Relaxed structures from a DFT study of gaseous TiCpCl; name: chloro(cyclopentadienyl)titanium

They can include metastable forms and fragments. An ion may have rearranged or come apart. Learned potentials proposed many of the starting structures.

The neutral form of TiCpCl (5 C, 1 Cl, 5 H and 1 Ti atoms, triplet), relaxed in ωB97X-D3(BJ):
12
pbc="F F F"
Ti 0.616 0.445 -1.281
C 0.352 -1.221 0.395
C 0.839 -0.055 1.024
C -0.126 0.968 0.865
C -1.216 0.429 0.133
C -0.916 -0.927 -0.158
H 0.867 -2.169 0.331
H 1.79 0.041 1.529
H -0.05 1.976 1.245
H -2.122 0.952 -0.137
H -1.546 -1.616 -0.701
Cl 1.511 1.177 -3.245

The cation of TiCpCl (5 C, 1 Cl, 5 H and 1 Ti atoms, charge +1, doublet), relaxed in ωB97X-D3(BJ):
12
pbc="F F F"
Ti 0.594 0.425 -1.233
C 0.369 -1.213 0.366
C 0.852 -0.057 1.026
C -0.114 0.969 0.882
C -1.203 0.448 0.133
C -0.903 -0.906 -0.187
H 0.887 -2.159 0.282
H 1.807 0.036 1.525
H -0.029 1.979 1.263
H -2.101 0.985 -0.143
H -1.532 -1.581 -0.752
Cl 1.371 1.075 -3.163

The anion of TiCpCl (5 C, 1 Cl, 5 H and 1 Ti atoms, charge -1, quartet), relaxed in ωB97X-D3(BJ):
12
pbc="F F F"
Ti 0.209 0.718 1.284
C 0.415 -1.251 0.016
C -0.962 -0.904 0.047
C -1.116 0.339 -0.622
C 0.165 0.76 -1.066
C 1.111 -0.222 -0.672
H 0.854 -2.145 0.435
H -1.754 -1.488 0.493
H -2.047 0.867 -0.775
H 0.381 1.667 -1.615
H 2.174 -0.196 -0.868
Cl 0.57 1.855 3.342
